Relaxed structures from a DFT study of SiH2Cl2 adsorbed on Si-terminated CoSi2(111)

They can include metastable forms and reference structures, such as a clean host or a free molecule. Learned potentials proposed many of the starting structures, and made any amorphous part.

A slab (Cl2Co36H2Si73), relaxed in rev-vdW-DF2 with the first 54 atoms held:
113
Lattice="11.3475 0 0 -5.6737 9.8272 0 0 0 30" pbc="T T F"
Si 0 2.184 6
Si 3.783 2.184 6
Si 7.565 2.184 6
Si -1.891 5.46 6
Si 1.891 5.46 6
Si 5.674 5.46 6
Si -3.782 8.735 6
Si 0 8.735 6
Si 3.783 8.735 6
Co 1.891 1.092 6.772
Co 5.674 1.092 6.772
Co 9.456 1.092 6.772
Co 0 4.368 6.772
Co 3.783 4.368 6.772
Co 7.565 4.368 6.772
Co -1.891 7.643 6.772
Co 1.891 7.643 6.772
Co 5.674 7.643 6.772
Si 0 0 7.544
Si 3.783 0 7.544
Si 7.565 0 7.544
Si -1.891 3.276 7.544
Si 1.891 3.276 7.544
Si 5.674 3.276 7.544
Si -3.783 6.552 7.544
Si 0 6.552 7.544
Si 3.783 6.552 7.544
Si 1.891 1.092 9.088
Si 5.674 1.092 9.088
Si 9.456 1.092 9.088
Si 0 4.368 9.088
Si 3.783 4.368 9.088
Si 7.565 4.368 9.088
Si -1.891 7.643 9.088
Si 1.891 7.643 9.088
Si 5.674 7.643 9.088
Co 0 0 9.861
Co 3.783 0 9.861
Co 7.565 0 9.861
Co -1.891 3.276 9.861
Co 1.891 3.276 9.861
Co 5.674 3.276 9.861
Co -3.783 6.552 9.861
Co 0 6.552 9.861
Co 3.783 6.552 9.861
Si 0 2.184 10.633
Si 3.783 2.184 10.633
Si 7.565 2.184 10.633
Si -1.891 5.46 10.633
Si 1.891 5.46 10.633
Si 5.674 5.46 10.633
Si -3.782 8.735 10.633
Si 0 8.735 10.633
Si 3.783 8.735 10.633
Si -1.855 3.255 12.194
Si 1.927 3.253 12.193
Si 5.71 3.254 12.193
Si -3.745 6.531 12.193
Si 0.035 6.531 12.193
Si 3.819 6.531 12.193
Si -5.637 9.807 12.193
Si -1.855 9.805 12.193
Si 1.926 9.807 12.193
Co 0.032 2.164 12.94
Co 3.815 2.162 12.937
Co 7.598 2.164 12.94
Co -1.858 5.44 12.939
Co 1.922 5.44 12.936
Co 5.709 5.44 12.937
Co -3.748 8.717 12.938
Co 0.032 8.717 12.938
Co 3.816 8.718 12.936
Si 1.919 1.076 13.715
Si 5.702 1.076 13.715
Si 9.484 1.077 13.717
Si 0.027 4.351 13.715
Si 3.81 4.351 13.705
Si 7.594 4.351 13.715
Si -1.863 7.627 13.716
Si 1.919 7.628 13.708
Si 5.702 7.628 13.708
Si 0.029 2.167 15.258
Si 3.812 2.164 15.254
Si 7.594 2.167 15.258
Si -1.862 5.443 15.257
Si 1.917 5.442 15.255
Si 5.706 5.442 15.255
Si -3.752 8.719 15.256
Si 0.027 8.719 15.256
Si 3.812 8.722 15.254
Co 1.919 1.076 16.019
Co 5.701 1.076 16.019
Co 9.484 1.076 16.022
Co 3.81 4.348 16
Co 0.028 4.352 16.02
Co 7.593 4.351 16.019
Co -1.864 7.627 16.02
Co 1.917 7.629 16.007
Co 5.703 7.629 16.007
Si -1.869 3.264 16.7
Si 1.916 3.265 16.697
Si 5.694 3.265 16.697
Si -3.763 6.539 16.698
Si 0.024 6.539 16.699
Si 3.804 6.536 16.667
Si -5.651 9.812 16.698
Si -1.869 9.814 16.7
Si 1.913 9.812 16.699
H 3.879 7.925 19.549
Cl 2.187 5.626 20.029
Cl 5.556 5.611 20.009
Si 3.879 6.728 20.428
H 3.889 7.058 21.872

A slab (Cl2Co36H2Si73), relaxed in rev-vdW-DF2 with the first 54 atoms held:
113
Lattice="11.3475 0 0 -5.6737 9.8272 0 0 0 30" pbc="T T F"
Si 0 2.184 6
Si 3.783 2.184 6
Si 7.565 2.184 6
Si -1.891 5.46 6
Si 1.891 5.46 6
Si 5.674 5.46 6
Si -3.782 8.735 6
Si 0 8.735 6
Si 3.783 8.735 6
Co 1.891 1.092 6.772
Co 5.674 1.092 6.772
Co 9.456 1.092 6.772
Co 0 4.368 6.772
Co 3.783 4.368 6.772
Co 7.565 4.368 6.772
Co -1.891 7.643 6.772
Co 1.891 7.643 6.772
Co 5.674 7.643 6.772
Si 0 0 7.544
Si 3.783 0 7.544
Si 7.565 0 7.544
Si -1.891 3.276 7.544
Si 1.891 3.276 7.544
Si 5.674 3.276 7.544
Si -3.783 6.552 7.544
Si 0 6.552 7.544
Si 3.783 6.552 7.544
Si 1.891 1.092 9.088
Si 5.674 1.092 9.088
Si 9.456 1.092 9.088
Si 0 4.368 9.088
Si 3.783 4.368 9.088
Si 7.565 4.368 9.088
Si -1.891 7.643 9.088
Si 1.891 7.643 9.088
Si 5.674 7.643 9.088
Co 0 0 9.861
Co 3.783 0 9.861
Co 7.565 0 9.861
Co -1.891 3.276 9.861
Co 1.891 3.276 9.861
Co 5.674 3.276 9.861
Co -3.783 6.552 9.861
Co 0 6.552 9.861
Co 3.783 6.552 9.861
Si 0 2.184 10.633
Si 3.783 2.184 10.633
Si 7.565 2.184 10.633
Si -1.891 5.46 10.633
Si 1.891 5.46 10.633
Si 5.674 5.46 10.633
Si -3.782 8.735 10.633
Si 0 8.735 10.633
Si 3.783 8.735 10.633
Si -1.855 3.255 12.193
Si 1.927 3.255 12.194
Si 5.709 3.255 12.193
Si -3.747 6.531 12.193
Si 0.038 6.53 12.193
Si 3.817 6.532 12.193
Si -5.638 9.807 12.194
Si -1.855 9.806 12.193
Si 1.928 9.805 12.193
Co 0.033 2.165 12.938
Co 3.814 2.165 12.938
Co 7.598 2.163 12.936
Co -1.857 5.441 12.936
Co 1.924 5.44 12.94
Co 5.704 5.442 12.936
Co -3.75 8.717 12.938
Co 0.034 8.715 12.937
Co 3.816 8.716 12.94
Si 1.918 1.076 13.714
Si 5.701 1.076 13.71
Si 9.484 1.076 13.715
Si 0.028 4.351 13.715
Si 3.81 4.351 13.716
Si 7.592 4.352 13.704
Si -1.864 7.628 13.71
Si 1.919 7.627 13.716
Si 5.701 7.628 13.715
Si 0.029 2.167 15.257
Si 3.809 2.167 15.255
Si 7.595 2.165 15.255
Si -1.86 5.443 15.256
Si 1.921 5.443 15.258
Si 5.7 5.445 15.253
Si -3.754 8.72 15.256
Si 0.031 8.717 15.255
Si 3.812 8.718 15.258
Co 1.918 1.077 16.018
Co 5.7 1.074 16.009
Co 9.484 1.077 16.019
Co 0.027 4.351 16.018
Co 3.81 4.351 16.021
Co 7.591 4.352 15.999
Co -1.863 7.629 16.011
Co 1.92 7.627 16.02
Co 5.701 7.628 16.02
Si -1.873 3.265 16.696
Si 1.913 3.263 16.7
Si 5.699 3.261 16.683
Si -3.757 6.537 16.683
Si 0.02 6.539 16.699
Si 3.806 6.538 16.703
Si -5.652 9.815 16.7
Si -1.869 9.814 16.695
Si 1.912 9.816 16.699
H 6.13 5.266 19.302
Cl 7.114 2.631 19.998
Cl -2.409 5.463 19.989
Si 7.063 4.669 20.29
H 6.675 4.924 21.696

A slab (Cl2Co36H2Si73), relaxed in rev-vdW-DF2 with the first 54 atoms held:
113
Lattice="11.3475 0 0 -5.6737 9.8272 0 0 0 30" pbc="T T F"
Si 0 2.184 6
Si 3.783 2.184 6
Si 7.565 2.184 6
Si -1.891 5.46 6
Si 1.891 5.46 6
Si 5.674 5.46 6
Si -3.782 8.735 6
Si 0 8.735 6
Si 3.783 8.735 6
Co 1.891 1.092 6.772
Co 5.674 1.092 6.772
Co 9.456 1.092 6.772
Co 0 4.368 6.772
Co 3.783 4.368 6.772
Co 7.565 4.368 6.772
Co -1.891 7.643 6.772
Co 1.891 7.643 6.772
Co 5.674 7.643 6.772
Si 0 0 7.544
Si 3.783 0 7.544
Si 7.565 0 7.544
Si -1.891 3.276 7.544
Si 1.891 3.276 7.544
Si 5.674 3.276 7.544
Si -3.783 6.552 7.544
Si 0 6.552 7.544
Si 3.783 6.552 7.544
Si 1.891 1.092 9.088
Si 5.674 1.092 9.088
Si 9.456 1.092 9.088
Si 0 4.368 9.088
Si 3.783 4.368 9.088
Si 7.565 4.368 9.088
Si -1.891 7.643 9.088
Si 1.891 7.643 9.088
Si 5.674 7.643 9.088
Co 0 0 9.861
Co 3.783 0 9.861
Co 7.565 0 9.861
Co -1.891 3.276 9.861
Co 1.891 3.276 9.861
Co 5.674 3.276 9.861
Co -3.783 6.552 9.861
Co 0 6.552 9.861
Co 3.783 6.552 9.861
Si 0 2.184 10.633
Si 3.783 2.184 10.633
Si 7.565 2.184 10.633
Si -1.891 5.46 10.633
Si 1.891 5.46 10.633
Si 5.674 5.46 10.633
Si -3.782 8.735 10.633
Si 0 8.735 10.633
Si 3.783 8.735 10.633
Si -1.857 3.255 12.193
Si 1.926 3.255 12.193
Si 5.71 3.255 12.193
Si -3.747 6.531 12.193
Si 0.034 6.532 12.193
Si 3.819 6.532 12.193
Si -5.639 9.805 12.193
Si -1.856 9.805 12.193
Si 1.927 9.807 12.194
Co 0.03 2.163 12.936
Co 3.816 2.164 12.937
Co 7.597 2.165 12.94
Co -1.861 5.442 12.937
Co 1.923 5.443 12.936
Co 5.707 5.442 12.937
Co -3.751 8.715 12.938
Co 0.032 8.717 12.939
Co 3.814 8.717 12.94
Si 1.918 1.076 13.708
Si 5.701 1.076 13.716
Si 9.482 1.076 13.717
Si 0.026 4.352 13.707
Si 3.81 4.352 13.706
Si 7.592 4.352 13.715
Si -1.864 7.628 13.716
Si 1.918 7.629 13.715
Si 5.7 7.628 13.716
Si 0.024 2.165 15.253
Si 3.812 2.166 15.256
Si 7.592 2.167 15.259
Si -1.866 5.444 15.255
Si 1.919 5.446 15.255
Si 5.704 5.444 15.255
Si -3.755 8.717 15.256
Si 0.027 8.719 15.257
Si 3.81 8.719 15.258
Co 1.916 1.074 16.006
Co 5.699 1.077 16.021
Co 9.482 1.076 16.022
Co 0.024 4.352 16.004
Co 3.811 4.354 16.003
Co 7.59 4.352 16.019
Co -1.865 7.628 16.02
Co 1.917 7.628 16.019
Co 5.699 7.628 16.02
Si -1.869 3.265 16.698
Si 1.915 3.264 16.666
Si 5.691 3.265 16.698
Si -3.762 6.539 16.7
Si 0.021 6.537 16.697
Si 3.802 6.536 16.698
Si -5.651 9.815 16.699
Si -1.873 9.816 16.698
Si 1.911 9.814 16.701
H 0.457 2.604 19.47
Cl 1.637 5.192 20.011
Cl 3.268 2.248 20.066
Si 1.462 3.178 20.399
H 1.108 3.009 21.827

A slab (Cl2Co36H2Si73), relaxed in rev-vdW-DF2 with the first 54 atoms held:
113
Lattice="11.3475 0 0 -5.6737 9.8272 0 0 0 30" pbc="T T F"
Si 0 2.184 6
Si 3.783 2.184 6
Si 7.565 2.184 6
Si -1.891 5.46 6
Si 1.891 5.46 6
Si 5.674 5.46 6
Si -3.782 8.735 6
Si 0 8.735 6
Si 3.783 8.735 6
Co 1.891 1.092 6.772
Co 5.674 1.092 6.772
Co 9.456 1.092 6.772
Co 0 4.368 6.772
Co 3.783 4.368 6.772
Co 7.565 4.368 6.772
Co -1.891 7.643 6.772
Co 1.891 7.643 6.772
Co 5.674 7.643 6.772
Si 0 0 7.544
Si 3.783 0 7.544
Si 7.565 0 7.544
Si -1.891 3.276 7.544
Si 1.891 3.276 7.544
Si 5.674 3.276 7.544
Si -3.783 6.552 7.544
Si 0 6.552 7.544
Si 3.783 6.552 7.544
Si 1.891 1.092 9.088
Si 5.674 1.092 9.088
Si 9.456 1.092 9.088
Si 0 4.368 9.088
Si 3.783 4.368 9.088
Si 7.565 4.368 9.088
Si -1.891 7.643 9.088
Si 1.891 7.643 9.088
Si 5.674 7.643 9.088
Co 0 0 9.861
Co 3.783 0 9.861
Co 7.565 0 9.861
Co -1.891 3.276 9.861
Co 1.891 3.276 9.861
Co 5.674 3.276 9.861
Co -3.783 6.552 9.861
Co 0 6.552 9.861
Co 3.783 6.552 9.861
Si 0 2.184 10.633
Si 3.783 2.184 10.633
Si 7.565 2.184 10.633
Si -1.891 5.46 10.633
Si 1.891 5.46 10.633
Si 5.674 5.46 10.633
Si -3.782 8.735 10.633
Si 0 8.735 10.633
Si 3.783 8.735 10.633
Si -1.856 3.256 12.193
Si 1.928 3.256 12.193
Si 5.711 3.255 12.193
Si -3.746 6.529 12.193
Si 0.036 6.531 12.194
Si 3.818 6.529 12.193
Si -5.638 9.806 12.193
Si -1.854 9.806 12.193
Si 1.926 9.807 12.193
Co 0.033 2.167 12.936
Co 3.817 2.166 12.937
Co 7.597 2.166 12.938
Co -1.858 5.441 12.939
Co 1.924 5.441 12.94
Co 5.707 5.439 12.938
Co -3.748 8.715 12.937
Co 0.034 8.716 12.94
Co 3.814 8.715 12.936
Si 1.92 1.076 13.705
Si 5.702 1.076 13.715
Si 9.484 1.076 13.708
Si 0.028 4.353 13.715
Si 3.81 4.352 13.715
Si 7.593 4.352 13.716
Si -1.863 7.627 13.715
Si 1.918 7.627 13.717
Si 5.701 7.627 13.708
Si 0.029 2.17 15.255
Si 3.814 2.168 15.254
Si 7.592 2.168 15.256
Si -1.862 5.443 15.257
Si 1.92 5.443 15.258
Si 5.703 5.441 15.256
Si -3.751 8.716 15.255
Si 0.03 8.718 15.258
Si 3.808 8.716 15.253
Co 1.922 1.078 16.001
Co 5.701 1.076 16.019
Co 9.482 1.076 16.006
Co 0.028 4.352 16.02
Co 3.81 4.352 16.019
Co 7.593 4.352 16.02
Co -1.863 7.627 16.019
Co 1.919 7.627 16.022
Co 5.701 7.625 16.007
Si -1.868 3.261 16.698
Si 1.913 3.26 16.698
Si 5.696 3.263 16.7
Si -3.762 6.54 16.698
Si 0.021 6.538 16.7
Si 3.807 6.539 16.698
Si -5.649 9.816 16.666
Si -1.872 9.815 16.697
Si 1.915 9.816 16.698
H 4.473 9.064 19.519
Cl -0.068 1.853 20.027
Cl -4.038 8.773 20.022
Si 5.494 9.661 20.416
H 5.191 9.481 21.855

A slab (Cl2Co36H2Si73), relaxed in rev-vdW-DF2 with the first 54 atoms held:
113
Lattice="11.3475 0 0 -5.6737 9.8272 0 0 0 30" pbc="T T F"
Si 0 2.184 6
Si 3.783 2.184 6
Si 7.565 2.184 6
Si -1.891 5.46 6
Si 1.891 5.46 6
Si 5.674 5.46 6
Si -3.782 8.735 6
Si 0 8.735 6
Si 3.783 8.735 6
Co 1.891 1.092 6.772
Co 5.674 1.092 6.772
Co 9.456 1.092 6.772
Co 0 4.368 6.772
Co 3.783 4.368 6.772
Co 7.565 4.368 6.772
Co -1.891 7.643 6.772
Co 1.891 7.643 6.772
Co 5.674 7.643 6.772
Si 0 0 7.544
Si 3.783 0 7.544
Si 7.565 0 7.544
Si -1.891 3.276 7.544
Si 1.891 3.276 7.544
Si 5.674 3.276 7.544
Si -3.783 6.552 7.544
Si 0 6.552 7.544
Si 3.783 6.552 7.544
Si 1.891 1.092 9.088
Si 5.674 1.092 9.088
Si 9.456 1.092 9.088
Si 0 4.368 9.088
Si 3.783 4.368 9.088
Si 7.565 4.368 9.088
Si -1.891 7.643 9.088
Si 1.891 7.643 9.088
Si 5.674 7.643 9.088
Co 0 0 9.861
Co 3.783 0 9.861
Co 7.565 0 9.861
Co -1.891 3.276 9.861
Co 1.891 3.276 9.861
Co 5.674 3.276 9.861
Co -3.783 6.552 9.861
Co 0 6.552 9.861
Co 3.783 6.552 9.861
Si 0 2.184 10.633
Si 3.783 2.184 10.633
Si 7.565 2.184 10.633
Si -1.891 5.46 10.633
Si 1.891 5.46 10.633
Si 5.674 5.46 10.633
Si -3.782 8.735 10.633
Si 0 8.735 10.633
Si 3.783 8.735 10.633
Si -1.855 3.254 12.193
Si 1.928 3.255 12.193
Si 5.708 3.254 12.193
Si -3.747 6.531 12.193
Si 0.037 6.531 12.193
Si 3.818 6.53 12.193
Si -5.638 9.805 12.193
Si -1.855 9.806 12.194
Si 1.927 9.804 12.193
Co 0.034 2.163 12.937
Co 3.815 2.164 12.939
Co 7.597 2.163 12.936
Co -1.857 5.442 12.937
Co 1.925 5.441 12.938
Co 5.705 5.441 12.936
Co -3.75 8.716 12.94
Co 0.032 8.716 12.939
Co 3.815 8.714 12.938
Si 1.919 1.075 13.717
Si 5.7 1.075 13.715
Si 9.484 1.075 13.708
Si 0.028 4.351 13.709
Si 3.81 4.351 13.715
Si 7.592 4.351 13.704
Si -1.864 7.628 13.716
Si 1.918 7.627 13.716
Si 5.701 7.627 13.715
Si 0.032 2.165 15.254
Si 3.811 2.166 15.258
Si 7.591 2.164 15.255
Si -1.862 5.445 15.255
Si 1.922 5.443 15.256
Si 5.7 5.444 15.254
Si -3.754 8.718 15.258
Si 0.028 8.717 15.257
Si 3.811 8.716 15.256
Co 1.919 1.075 16.022
Co 5.7 1.075 16.018
Co 9.484 1.073 16.007
Co 0.03 4.352 16.008
Co 3.81 4.351 16.018
Co 7.589 4.352 15.999
Co -1.864 7.627 16.02
Co 1.918 7.627 16.02
Co 5.701 7.627 16.018
Si -1.871 3.264 16.668
Si 1.912 3.263 16.699
Si 5.698 3.263 16.696
Si -3.761 6.535 16.696
Si 0.021 6.536 16.7
Si 3.805 6.538 16.699
Si -5.654 9.814 16.698
Si -1.869 9.813 16.7
Si 1.914 9.815 16.698
H -0.771 2.474 19.591
Cl 7.727 2.17 19.991
Cl -1.937 5.088 20.026
Si 9.519 3.075 20.442
H -1.579 2.914 21.893
